Relaxed structures from a DFT study of the Si vacancy at the Si core of the basal 90° Shockley partial in SiC (P63mc)

They can include metastable forms and reference structures, such as a clean host or a free molecule. Learned potentials proposed many of the starting structures, and made any amorphous part.

The defect in the dipole's cell (C448Si447, net moment 2 μB), relaxed in r2SCAN:
895
Lattice="19.5304 -20.1947 -1.4829 17.7455 20.1947 1.5496 0 0 12.3107" pbc="T T T"
C 7.003 -2.982 -0.082
Si 5.323 -2.256 -0.097
C 19.104 -17.961 -0.013
Si 20.903 -17.343 -0.02
C 15.725 -15.373 0.014
C 20.989 -15.449 0.001
Si 17.489 -14.772 0.012
Si 22.781 -14.83 0.003
C 17.515 -12.886 0.024
C 22.818 -12.926 0.026
Si 15.749 -12.256 0.027
Si 21.046 -12.286 0.026
Si 26.39 -12.323 0.046
C 10.43 -10.415 0.026
C 15.741 -10.381 0.038
C 21.051 -10.392 0.04
C 26.396 -10.407 0.049
Si 13.965 -9.769 0.038
Si 19.273 -9.756 0.042
Si 24.614 -9.761 0.046
C 8.645 -7.954 0.006
Si 10.417 -7.356 0.038
C 31.764 -5.268 0.048
Si 6.927 -4.855 -0.03
Si 28.138 -4.626 0.029
C 33.644 -2.762 0.03
C 28.078 -2.71 -0.007
Si 31.839 -2.086 0.04
C 13.94 -7.892 0.052
C 19.246 -7.861 0.056
C 24.602 -7.849 0.055
C 29.961 -7.827 0.052
Si 15.695 -7.252 0.059
Si 21.018 -7.234 0.058
Si 26.382 -7.202 0.056
C 10.407 -5.507 0.062
C 15.642 -5.369 0.079
C 20.963 -5.343 0.071
C 26.353 -5.294 0.06
Si 12.134 -4.816 0.082
Si 17.39 -4.724 0.079
Si 22.732 -4.703 0.072
C 12.08 -2.931 0.128
C 17.279 -2.832 0.097
C 22.624 -2.809 0.087
Si 15.484 -2.216 0.113
Si 20.802 -2.193 0.089
Si 26.212 -2.131 0.06
C 15.266 -0.331 0.14
C 20.607 -0.309 0.102
C 25.958 -0.25 0.076
Si 18.794 0.321 0.106
Si 24.129 0.355 0.073
Si 10.316 -2.408 0.156
Si 13.436 0.28 0.191
C 9.896 -0.575 0.454
C 8.305 -0.561 1.104
Si 7.883 -2.394 1.444
C 2.919 -0.319 1.427
Si 4.752 0.29 1.375
C 4.938 2.18 1.438
Si 6.78 2.763 1.442
Si 18.268 -17.317 1.537
C 23.661 -15.475 1.538
C 18.346 -15.427 1.547
Si 20.124 -14.805 1.546
Si 7.763 -7.353 1.539
C 7.773 -5.497 1.523
C 4.423 -2.877 1.454
Si 2.698 -2.214 1.462
C 34.851 -0.272 1.519
Si 36.666 0.343 1.521
C 6.824 4.671 1.497
Si 10.427 10.436 1.544
C 15.79 12.32 1.537
C 21.096 12.28 1.537
Si 17.575 12.938 1.534
Si 22.868 12.883 1.537
Si 12.218 13.001 1.539
C 17.626 14.833 1.516
C 22.9 14.761 1.515
Si 14.051 15.522 1.523
Si 19.419 15.454 1.509
C 19.531 17.353 1.481
Si 17.784 18.002 1.49
Si 14.859 -14.742 1.555
C 25.49 -12.953 1.578
C 14.869 -12.867 1.564
C 20.159 -12.908 1.563
Si 13.099 -12.257 1.564
Si 18.394 -12.27 1.566
Si 23.714 -12.302 1.57
C 13.091 -10.394 1.574
C 18.392 -10.384 1.58
C 23.722 -10.399 1.582
Si 11.313 -9.802 1.568
Si 16.616 -9.753 1.581
Si 21.941 -9.759 1.582
Si 27.287 -9.759 1.592
C 11.3 -7.941 1.578
C 16.586 -7.866 1.596
C 21.921 -7.856 1.595
C 27.285 -7.835 1.594
Si 13.051 -7.292 1.593
Si 18.35 -7.238 1.598
Si 23.699 -7.222 1.596
Si 29.066 -7.182 1.591
C 13.015 -5.419 1.617
C 18.292 -5.352 1.614
C 23.656 -5.323 1.608
C 29.058 -5.254 1.584
Si 9.536 -4.918 1.603
Si 14.749 -4.747 1.623
Si 20.052 -4.715 1.614
Si 25.436 -4.667 1.608
Si 30.857 -4.608 1.586
C 19.938 -2.823 1.627
C 25.354 -2.76 1.626
C 30.857 -2.643 1.583
Si 18.131 -2.202 1.635
Si 23.505 -2.172 1.624
Si 34.629 -2.166 1.55
Si 28.93 -2.079 1.554
C 17.938 -0.316 1.646
C 23.312 -0.288 1.635
Si 21.477 0.331 1.631
Si 26.749 0.411 1.618
C 10.517 2.084 1.648
C 15.954 2.203 1.638
C 21.289 2.221 1.612
C 26.517 2.29 1.6
C 31.667 2.408 1.565
Si 12.313 2.769 1.643
Si 17.72 2.836 1.622
Si 23.034 2.858 1.602
Si 33.417 2.949 1.559
Si 28.212 2.99 1.563
C 12.245 4.672 1.601
C 17.629 4.725 1.598
C 22.949 4.744 1.585
C 28.203 4.858 1.564
Si 8.631 5.283 1.561
Si 14.029 5.332 1.597
Si 19.395 5.361 1.59
Si 24.696 5.399 1.573
Si 29.963 5.47 1.565
C 8.639 7.214 1.555
C 13.997 7.241 1.575
C 19.347 7.255 1.574
C 24.659 7.277 1.568
C 29.962 7.335 1.573
Si 12.208 7.865 1.569
Si 17.565 7.88 1.572
Si 22.883 7.881 1.569
Si 28.186 7.921 1.568
C 12.205 9.78 1.553
C 17.55 9.774 1.556
C 22.861 9.756 1.559
Si 15.774 10.415 1.553
Si 21.092 10.391 1.554
Si 26.398 10.377 1.565
C 9.551 -3.088 1.667
C 14.651 -2.855 1.651
Si 12.866 -2.258 1.676
C 28.428 -0.307 1.675
Si 16.121 0.31 1.668
Si 31.45 0.565 1.658
C 12.582 -0.376 1.758
Si 10.708 0.185 1.891
Si 7.488 0.204 2.752
Si 29.393 0.599 2.847
C 5.611 -0.363 2.886
Si 6.927 -4.855 3.047
C 7.002 -2.981 2.996
Si 5.322 -2.256 2.981
Si 2.062 0.322 2.975
C 7.687 2.101 2.972
C 2.241 2.213 2.997
Si 4.057 2.823 2.986
Si 5.934 5.327 3.038
Si 22.06 15.42 3.046
C 16.861 17.375 3.031
C 19.117 -17.963 3.073
Si 20.91 -17.343 3.063
C 15.708 -15.405 3.088
C 20.993 -15.449 3.081
Si 17.479 -14.787 3.088
Si 22.783 -14.829 3.083
C 17.508 -12.895 3.101
C 22.818 -12.925 3.105
Si 15.746 -12.259 3.105
Si 21.047 -12.285 3.105
Si 26.39 -12.322 3.124
C 10.429 -10.411 3.104
C 15.74 -10.383 3.117
C 21.052 -10.391 3.119
C 26.396 -10.407 3.128
Si 13.965 -9.768 3.116
Si 19.274 -9.755 3.121
Si 24.615 -9.759 3.124
C 8.644 -7.954 3.084
C 13.94 -7.892 3.13
C 19.247 -7.86 3.135
C 24.604 -7.847 3.134
C 29.965 -7.832 3.13
Si 10.416 -7.356 3.116
Si 15.695 -7.251 3.137
Si 21.019 -7.232 3.136
Si 26.385 -7.2 3.135
C 10.407 -5.507 3.14
C 20.964 -5.341 3.149
C 26.361 -5.289 3.145
C 31.785 -5.293 3.107
Si 22.733 -4.7 3.149
Si 28.152 -4.629 3.14
C 33.704 -2.799 3.092
Si 31.936 -2.115 3.096
C 32.33 -0.242 3.096
Si 34.083 0.369 3.085
C 23.913 2.245 3.146
C 34.239 2.262 3.09
C 29.066 2.407 3.086
Si 9.549 2.69 3.14
Si 20.386 2.844 3.149
Si 25.628 2.921 3.127
Si 30.814 3.018 3.1
C 9.533 4.623 3.118
C 14.946 4.711 3.141
C 20.296 4.731 3.13
C 25.578 4.796 3.11
C 30.837 4.868 3.109
Si 11.327 5.295 3.131
Si 16.722 5.353 3.133
Si 22.052 5.369 3.122
Si 27.32 5.461 3.099
C 11.315 7.219 3.109
C 16.677 7.253 3.114
C 22.007 7.257 3.109
C 27.305 7.323 3.106
Si 9.533 7.861 3.094
Si 14.889 7.876 3.111
Si 20.229 7.878 3.109
Si 25.529 7.903 3.105
C 9.535 9.783 3.083
C 14.88 9.779 3.094
C 20.209 9.764 3.095
C 25.513 9.766 3.103
Si 13.101 10.425 3.087
Si 18.438 10.405 3.092
Si 23.739 10.379 3.096
C 13.113 12.343 3.072
C 18.451 12.302 3.075
C 23.736 12.254 3.081
Si 20.228 12.917 3.072
Si 14.906 12.959 3.07
C 20.277 14.808 3.051
C 14.949 14.86 3.053
Si 16.755 15.476 3.051
C 15.642 -5.369 3.157
Si 12.134 -4.816 3.16
Si 17.39 -4.724 3.157
C 12.08 -2.931 3.205
C 17.279 -2.832 3.174
C 22.626 -2.805 3.16
C 28.115 -2.709 3.152
Si 10.315 -2.408 3.234
Si 15.484 -2.216 3.19
Si 20.804 -2.192 3.163
Si 26.241 -2.11 3.183
C 15.266 -0.331 3.216
C 20.617 -0.307 3.167
C 26.001 -0.224 3.239
Si 18.799 0.322 3.176
Si 24.145 0.362 3.189
C 13.257 2.172 3.193
C 18.63 2.213 3.161
Si 15.033 2.818 3.173
Si 13.436 0.28 3.268
C 9.895 -0.575 3.532
C 8.305 -0.561 4.182
C 4.422 -2.877 4.533
Si 7.883 -2.394 4.522
Si 2.696 -2.214 4.541
C 2.915 -0.318 4.509
C 29.759 -0.221 4.464
Si 4.749 0.29 4.455
C 4.937 2.18 4.518
Si 6.779 2.763 4.521
C 17.99 19.897 4.545
Si 18.257 -17.324 4.613
C 23.661 -15.475 4.618
C 18.339 -15.433 4.624
Si 14.846 -14.761 4.626
Si 20.119 -14.809 4.623
C 14.864 -12.88 4.639
C 20.156 -12.911 4.64
Si 13.099 -12.258 4.641
Si 18.39 -12.275 4.643
Si 23.715 -12.301 4.648
Si 11.313 -9.803 4.647
Si 7.762 -7.353 4.617
C 7.773 -5.497 4.601
C 30.999 -2.767 4.645
Si 34.652 -2.177 4.632
Si 29.218 -2.071 4.596
C 34.9 -0.282 4.63
Si 36.691 0.339 4.618
Si 31.508 0.39 4.623
C 31.623 2.293 4.621
Si 33.391 2.902 4.628
Si 28.197 3.019 4.617
C 6.824 4.671 4.575
C 28.199 4.87 4.63
Si 8.631 5.283 4.639
Si 24.686 5.412 4.648
Si 29.96 5.475 4.643
C 8.639 7.214 4.633
C 24.655 7.287 4.644
Si 12.208 7.865 4.646
Si 17.566 7.88 4.65
Si 22.88 7.884 4.646
Si 28.185 7.927 4.646
C 12.207 9.779 4.629
C 17.551 9.773 4.634
C 22.859 9.758 4.637
Si 10.428 10.434 4.622
Si 15.774 10.413 4.629
Si 21.09 10.393 4.632
Si 26.396 10.377 4.642
C 15.79 12.318 4.612
C 21.094 12.281 4.615
Si 17.575 12.936 4.61
Si 22.866 12.884 4.615
Si 12.226 12.988 4.606
C 17.627 14.83 4.592
C 22.899 14.761 4.593
Si 14.075 15.5 4.593
Si 19.42 15.453 4.586
C 19.535 17.351 4.558
Si 17.789 18 4.564
C 25.49 -12.952 4.656
C 13.091 -10.395 4.651
C 18.39 -10.388 4.657
C 23.723 -10.397 4.661
Si 16.616 -9.755 4.659
Si 21.941 -9.758 4.66
Si 27.289 -9.758 4.67
C 11.3 -7.942 4.656
C 16.587 -7.867 4.674
C 21.922 -7.855 4.673
C 27.29 -7.833 4.672
Si 13.051 -7.292 4.671
Si 18.35 -7.238 4.676
Si 23.7 -7.219 4.674
Si 29.075 -7.188 4.673
C 13.015 -5.419 4.695
C 18.292 -5.352 4.692
C 23.655 -5.32 4.685
C 29.088 -5.265 4.667
Si 9.536 -4.918 4.681
Si 14.749 -4.747 4.7
Si 20.051 -4.714 4.691
Si 25.434 -4.661 4.686
Si 30.915 -4.664 4.659
C 9.551 -3.088 4.745
C 14.651 -2.855 4.728
C 19.938 -2.821 4.702
C 25.341 -2.76 4.705
Si 18.132 -2.201 4.711
Si 23.494 -2.169 4.703
C 17.942 -0.315 4.72
C 23.276 -0.286 4.714
Si 16.123 0.31 4.743
Si 21.461 0.333 4.706
C 10.517 2.084 4.726
C 15.956 2.203 4.715
C 21.278 2.222 4.69
C 26.468 2.375 4.685
Si 12.313 2.769 4.721
Si 17.722 2.836 4.699
Si 23.019 2.864 4.681
C 12.245 4.672 4.678
C 17.63 4.725 4.675
C 22.943 4.748 4.663
Si 14.03 5.332 4.674
Si 19.397 5.36 4.668
C 13.997 7.241 4.653
C 19.349 7.254 4.651
C 29.961 7.339 4.652
Si 12.866 -2.258 4.753
C 12.582 -0.376 4.835
Si 26.696 0.529 4.869
Si 10.708 0.185 4.969
Si 7.487 0.204 5.83
Si 28.868 0.544 5.882
C 5.61 -0.363 5.965
C 7.687 2.101 6.05
Si 20.9 -17.346 6.142
Si 6.926 -4.855 6.125
C 7.001 -2.981 6.074
Si 5.321 -2.256 6.06
Si 2.062 0.321 6.064
C 2.241 2.212 6.081
C 29.037 2.392 6.129
Si 4.057 2.823 6.067
Si 5.934 5.327 6.116
C 13.116 12.338 6.15
Si 14.909 12.952 6.15
C 14.957 14.849 6.134
C 20.276 14.808 6.13
Si 22.059 15.42 6.124
Si 16.762 15.47 6.13
C 16.877 17.367 6.111
C 19.098 -17.966 6.154
C 20.987 -15.452 6.159
C 15.698 -15.413 6.162
Si 17.47 -14.793 6.164
Si 22.78 -14.831 6.16
C 17.505 -12.9 6.178
C 22.816 -12.926 6.182
Si 15.743 -12.265 6.18
Si 21.045 -12.287 6.182
Si 26.391 -12.322 6.202
C 10.43 -10.415 6.182
C 15.739 -10.387 6.193
C 21.052 -10.393 6.196
C 26.397 -10.407 6.205
Si 13.965 -9.77 6.193
Si 19.273 -9.757 6.198
Si 24.617 -9.756 6.201
C 8.644 -7.955 6.161
C 13.94 -7.893 6.208
C 19.247 -7.861 6.212
C 24.609 -7.84 6.21
C 29.969 -7.838 6.21
Si 10.416 -7.357 6.194
Si 15.694 -7.251 6.214
Si 21.018 -7.233 6.213
Si 26.393 -7.191 6.211
C 10.407 -5.507 6.218
C 15.642 -5.369 6.235
C 20.962 -5.341 6.226
C 26.374 -5.27 6.216
C 31.8 -5.318 6.2
Si 12.134 -4.816 6.238
Si 17.39 -4.723 6.234
Si 22.731 -4.699 6.226
Si 28.17 -4.591 6.19
C 22.618 -2.804 6.237
C 33.723 -2.808 6.178
C 28.164 -2.612 6.157
Si 20.798 -2.19 6.241
Si 31.958 -2.151 6.18
Si 26.223 -2.092 6.24
C 20.608 -0.305 6.249
C 32.278 -0.263 6.167
Si 34.055 0.359 6.167
C 18.628 2.214 6.24
C 23.889 2.25 6.227
C 34.222 2.25 6.166
Si 9.55 2.69 6.217
Si 20.384 2.845 6.23
Si 25.589 2.966 6.21
Si 30.788 2.958 6.154
C 9.534 4.623 6.196
C 14.947 4.711 6.218
C 20.295 4.732 6.21
C 25.563 4.826 6.193
C 30.827 4.831 6.171
Si 11.327 5.295 6.208
Si 16.723 5.353 6.211
Si 22.052 5.371 6.203
Si 27.314 5.468 6.17
C 11.315 7.219 6.187
C 16.678 7.253 6.192
C 22.008 7.259 6.189
C 27.303 7.328 6.181
Si 9.533 7.86 6.172
Si 14.89 7.875 6.189
Si 20.229 7.879 6.188
Si 25.527 7.903 6.185
C 9.537 9.781 6.161
C 14.882 9.778 6.172
C 20.209 9.764 6.174
C 25.511 9.766 6.181
Si 13.102 10.422 6.165
Si 18.438 10.405 6.17
Si 23.738 10.38 6.174
C 18.449 12.302 6.153
C 23.735 12.255 6.158
Si 20.227 12.918 6.15
C 12.08 -2.931 6.283
C 17.279 -2.831 6.251
Si 10.315 -2.408 6.312
Si 15.484 -2.216 6.267
C 15.267 -0.331 6.293
C 25.858 -0.233 6.343
Si 13.437 0.28 6.345
Si 18.795 0.322 6.255
Si 24.073 0.359 6.279
C 13.257 2.172 6.271
Si 15.034 2.818 6.25
C 9.896 -0.575 6.61
C 8.306 -0.561 7.259
C 29.624 -0.217 7.456
Si 4.751 0.29 7.535
C 4.422 -2.877 7.612
Si 7.883 -2.394 7.599
Si 2.696 -2.214 7.622
C 2.918 -0.319 7.591
Si 31.388 0.394 7.649
C 4.938 2.18 7.596
Si 6.78 2.763 7.599
C 19.535 17.351 7.64
C 17.991 19.895 7.645
Si 18.235 -17.328 7.691
C 23.659 -15.476 7.694
C 18.329 -15.436 7.701
Si 14.842 -14.763 7.701
Si 20.113 -14.811 7.7
C 25.49 -12.953 7.733
C 14.864 -12.882 7.716
C 20.153 -12.913 7.717
Si 13.098 -12.263 7.716
Si 18.387 -12.277 7.719
Si 23.714 -12.301 7.724
C 13.091 -10.398 7.728
C 18.389 -10.389 7.733
C 23.723 -10.397 7.736
Si 11.314 -9.805 7.724
Si 16.615 -9.756 7.734
Si 21.941 -9.758 7.737
Si 27.289 -9.758 7.746
C 11.3 -7.943 7.733
C 21.922 -7.856 7.749
C 27.289 -7.832 7.748
Si 7.763 -7.354 7.694
Si 13.051 -7.293 7.748
Si 29.072 -7.182 7.743
C 7.773 -5.497 7.678
C 29.079 -5.252 7.731
Si 30.905 -4.66 7.735
C 30.974 -2.761 7.717
Si 34.634 -2.175 7.723
Si 29.186 -2.068 7.668
C 34.837 -0.279 7.732
Si 36.657 0.339 7.708
C 31.599 2.283 7.685
C 26.442 2.394 7.742
Si 33.366 2.894 7.698
Si 28.18 3.026 7.668
C 6.824 4.671 7.653
C 22.943 4.749 7.747
C 28.194 4.872 7.697
Si 8.631 5.282 7.717
Si 19.396 5.361 7.747
Si 24.687 5.414 7.741
Si 29.96 5.463 7.708
C 8.639 7.213 7.71
C 13.998 7.241 7.731
C 19.349 7.255 7.729
C 24.656 7.287 7.73
C 29.962 7.33 7.724
Si 12.209 7.864 7.724
Si 17.566 7.88 7.728
Si 22.88 7.884 7.727
Si 28.186 7.921 7.724
C 12.209 9.779 7.708
C 17.55 9.773 7.712
C 22.859 9.759 7.715
Si 10.429 10.431 7.701
Si 15.774 10.413 7.709
Si 21.09 10.393 7.71
Si 26.397 10.375 7.72
C 15.789 12.318 7.695
C 21.094 12.281 7.693
Si 17.575 12.936 7.691
Si 22.866 12.883 7.693
Si 12.233 12.975 7.693
C 17.627 14.83 7.675
C 22.899 14.761 7.672
Si 14.084 15.49 7.676
Si 19.42 15.453 7.666
Si 17.789 17.999 7.65
C 16.586 -7.868 7.75
Si 18.349 -7.239 7.753
Si 23.7 -7.22 7.751
C 13.015 -5.42 7.772
C 18.291 -5.352 7.769
C 23.654 -5.322 7.76
Si 9.536 -4.918 7.758
Si 14.749 -4.747 7.778
Si 20.05 -4.714 7.768
Si 25.433 -4.664 7.758
C 9.551 -3.088 7.822
C 14.651 -2.855 7.806
C 19.935 -2.821 7.78
C 25.336 -2.767 7.766
Si 12.867 -2.258 7.831
Si 18.13 -2.2 7.789
Si 23.485 -2.168 7.778
C 17.938 -0.314 7.799
C 23.245 -0.287 7.814
Si 16.121 0.31 7.821
Si 21.444 0.332 7.797
C 10.517 2.084 7.803
C 15.954 2.203 7.793
C 21.276 2.223 7.775
Si 12.313 2.769 7.798
Si 17.72 2.836 7.778
Si 23.018 2.865 7.77
C 12.245 4.672 7.756
C 17.63 4.725 7.753
Si 14.03 5.332 7.752
C 12.583 -0.375 7.912
Si 26.619 0.541 7.904
Si 10.709 0.185 8.046
Si 7.489 0.204 8.908
Si 28.767 0.558 8.881
C 5.614 -0.363 9.042
Si 5.323 -2.256 9.137
Si 2.056 0.321 9.14
C 7.688 2.101 9.127
Si 4.055 2.822 9.144
C 19.093 -17.964 9.225
Si 20.897 -17.346 9.216
C 20.985 -15.452 9.234
C 15.691 -15.409 9.242
Si 17.468 -14.792 9.242
Si 22.779 -14.831 9.236
C 8.645 -7.955 9.239
Si 6.927 -4.856 9.203
C 7.003 -2.982 9.152
C 28.12 -2.651 9.216
C 2.237 2.211 9.157
C 34.186 2.252 9.245
C 29.031 2.39 9.171
Si 30.773 2.964 9.214
C 30.823 4.832 9.242
Si 5.933 5.326 9.193
C 9.536 9.781 9.239
Si 13.103 10.421 9.247
Si 18.438 10.405 9.249
C 13.116 12.337 9.238
C 18.449 12.303 9.233
C 23.736 12.253 9.236
Si 20.227 12.918 9.229
Si 14.908 12.954 9.234
C 20.276 14.808 9.21
C 14.954 14.853 9.224
Si 22.059 15.42 9.203
Si 16.757 15.473 9.213
C 16.865 17.373 9.197
C 17.504 -12.899 9.256
C 22.816 -12.926 9.258
Si 15.744 -12.261 9.256
Si 21.045 -12.287 9.258
Si 26.39 -12.322 9.279
C 10.431 -10.417 9.26
C 15.739 -10.384 9.27
C 21.051 -10.393 9.272
C 26.396 -10.407 9.282
Si 13.964 -9.77 9.27
Si 19.273 -9.756 9.274
Si 24.616 -9.759 9.278
C 13.94 -7.893 9.285
C 19.246 -7.861 9.288
C 24.606 -7.845 9.287
C 29.964 -7.832 9.285
Si 10.417 -7.357 9.272
Si 15.694 -7.252 9.292
Si 21.017 -7.234 9.29
Si 26.388 -7.196 9.288
C 10.407 -5.507 9.295
C 15.642 -5.369 9.312
C 20.961 -5.343 9.303
C 26.363 -5.283 9.29
C 31.781 -5.296 9.287
Si 12.134 -4.816 9.315
Si 17.39 -4.724 9.312
Si 22.729 -4.703 9.303
Si 28.153 -4.601 9.26
C 17.28 -2.831 9.33
C 22.615 -2.81 9.314
C 33.674 -2.782 9.263
Si 15.484 -2.216 9.346
Si 20.795 -2.191 9.32
Si 26.209 -2.113 9.298
Si 31.885 -2.123 9.27
C 20.593 -0.307 9.333
C 32.069 -0.227 9.282
Si 18.788 0.322 9.337
Si 33.944 0.37 9.262
C 13.257 2.172 9.349
C 18.626 2.214 9.32
C 23.907 2.245 9.313
Si 9.55 2.69 9.295
Si 15.033 2.818 9.329
Si 20.382 2.846 9.311
Si 25.621 2.937 9.3
C 9.534 4.623 9.274
C 14.947 4.711 9.296
C 20.294 4.732 9.29
C 25.575 4.805 9.285
Si 11.327 5.295 9.286
Si 16.722 5.353 9.289
Si 22.051 5.372 9.284
Si 27.324 5.452 9.253
C 11.315 7.219 9.265
C 16.678 7.253 9.27
C 22.007 7.259 9.268
C 27.307 7.317 9.262
Si 9.533 7.86 9.25
Si 14.89 7.875 9.267
Si 20.229 7.879 9.266
Si 25.531 7.9 9.267
C 14.882 9.777 9.251
C 20.209 9.765 9.252
C 25.514 9.764 9.261
Si 23.74 10.378 9.252
C 12.081 -2.931 9.361
Si 10.316 -2.408 9.389
C 15.267 -0.331 9.372
C 25.88 -0.25 9.412
Si 13.437 0.28 9.423
Si 24.084 0.353 9.364
C 9.896 -0.575 9.687
C 8.306 -0.561 10.337
C 29.005 -0.139 10.598
Si 4.752 0.29 10.61
C 4.423 -2.877 10.688
Si 7.884 -2.394 10.677
Si 2.698 -2.214 10.697
C 2.921 -0.319 10.663
C 4.938 2.18 10.672
Si 6.78 2.763 10.676
C 6.824 4.671 10.73
C 22.9 14.76 10.749
Si 19.418 15.454 10.745
C 19.53 17.353 10.719
Si 17.781 18.001 10.731
C 17.979 19.896 10.721
Si 18.244 -17.322 10.764
C 23.66 -15.475 10.771
C 18.334 -15.431 10.778
Si 20.117 -14.809 10.776
Si 14.857 -14.744 10.787
C 25.49 -12.953 10.811
C 14.87 -12.869 10.796
C 20.156 -12.91 10.794
Si 13.099 -12.261 10.795
Si 18.391 -12.272 10.796
Si 23.714 -12.302 10.802
C 13.091 -10.396 10.806
C 18.391 -10.386 10.81
C 23.722 -10.399 10.813
Si 11.314 -9.804 10.802
Si 16.616 -9.754 10.812
Si 21.94 -9.76 10.814
Si 27.287 -9.759 10.824
C 11.3 -7.943 10.811
C 16.586 -7.867 10.828
C 21.919 -7.858 10.826
C 27.285 -7.835 10.826
Si 7.763 -7.354 10.772
Si 13.051 -7.293 10.826
Si 18.35 -7.239 10.83
Si 23.697 -7.224 10.828
Si 29.066 -7.183 10.819
C 7.773 -5.497 10.756
C 18.292 -5.352 10.847
C 23.65 -5.328 10.838
C 29.062 -5.258 10.806
Si 9.536 -4.918 10.835
Si 20.051 -4.715 10.847
Si 25.427 -4.674 10.833
Si 30.864 -4.62 10.814
C 25.329 -2.778 10.839
C 30.882 -2.685 10.803
Si 34.607 -2.165 10.799
Si 29.027 -2.026 10.769
C 34.801 -0.271 10.79
Si 36.641 0.342 10.773
Si 31.138 0.473 10.807
C 26.533 2.297 10.819
C 31.555 2.316 10.776
Si 23.025 2.864 10.845
Si 33.346 2.898 10.78
Si 28.235 2.972 10.759
C 12.245 4.672 10.834
C 17.629 4.725 10.832
C 22.946 4.748 10.824
C 28.211 4.845 10.781
Si 8.631 5.283 10.795
Si 14.03 5.332 10.83
Si 19.395 5.361 10.825
Si 24.693 5.405 10.82
Si 29.966 5.46 10.789
C 8.639 7.213 10.788
C 13.997 7.241 10.809
C 19.347 7.255 10.808
C 24.658 7.281 10.808
C 29.964 7.328 10.802
Si 12.208 7.865 10.803
Si 17.565 7.88 10.806
Si 22.882 7.882 10.805
Si 28.188 7.918 10.802
C 12.207 9.78 10.787
C 17.55 9.774 10.791
C 22.86 9.757 10.793
Si 10.427 10.434 10.777
Si 15.774 10.415 10.788
Si 21.091 10.392 10.788
Si 26.399 10.375 10.798
C 15.789 12.32 10.776
C 21.096 12.28 10.771
Si 17.574 12.938 10.77
Si 22.867 12.883 10.77
Si 12.225 12.987 10.775
C 17.625 14.833 10.755
Si 14.063 15.507 10.757
C 13.015 -5.42 10.85
Si 14.749 -4.747 10.856
C 9.552 -3.088 10.9
C 14.651 -2.855 10.884
C 19.937 -2.822 10.861
Si 12.867 -2.258 10.909
Si 18.131 -2.201 10.869
Si 23.484 -2.176 10.852
C 17.937 -0.315 10.881
C 23.24 -0.296 10.881
Si 16.121 0.31 10.901
Si 21.445 0.33 10.871
Si 26.849 0.438 10.893
C 10.517 2.084 10.881
C 15.954 2.203 10.872
C 21.281 2.222 10.851
Si 12.313 2.769 10.876
Si 17.72 2.836 10.857
C 12.583 -0.375 10.99
Si 10.709 0.185 11.124
Si 7.489 0.204 11.985
C 5.614 -0.363 12.119
Si 2.06 0.322 12.209
C 7.688 2.101 12.204
C 2.238 2.212 12.23
Si 4.055 2.823 12.219
C 32.029 -0.19 12.343
Si 33.944 0.386 12.319
C 34.196 2.266 12.317
C 29.068 2.539 12.328
Si 30.815 2.999 12.335
C 25.589 4.779 12.349
C 30.838 4.865 12.335
Si 5.933 5.327 12.27
Si 27.333 5.441 12.33
C 11.315 7.219 12.343
C 16.677 7.254 12.347
C 22.006 7.257 12.345
C 27.31 7.31 12.338
Si 9.533 7.861 12.328
Si 14.888 7.877 12.345
Si 20.229 7.879 12.344
Si 25.534 7.898 12.342
C 9.535 9.783 12.316
C 14.879 9.779 12.329
C 20.209 9.764 12.329
C 25.515 9.762 12.337
Si 13.1 10.426 12.325
Si 18.438 10.405 12.326
Si 23.741 10.377 12.329
C 13.112 12.346 12.316
C 18.451 12.303 12.31
C 23.737 12.253 12.314
Si 20.229 12.917 12.306
Si 14.904 12.963 12.311
C 20.277 14.808 12.286
C 14.943 14.866 12.3
Si 22.06 15.42 12.28
Si 16.75 15.479 12.29
C 16.847 17.381 12.274
C 13.256 2.172 12.427
C 18.629 2.213 12.397
C 23.927 2.242 12.375
Si 9.55 2.69 12.372
Si 15.032 2.818 12.407
Si 20.385 2.844 12.386
Si 25.657 2.9 12.365
C 9.533 4.623 12.351
C 14.946 4.711 12.374
C 20.295 4.731 12.366
Si 11.327 5.295 12.364
Si 16.721 5.354 12.367
Si 22.052 5.37 12.359
C 17.986 19.897 13.778
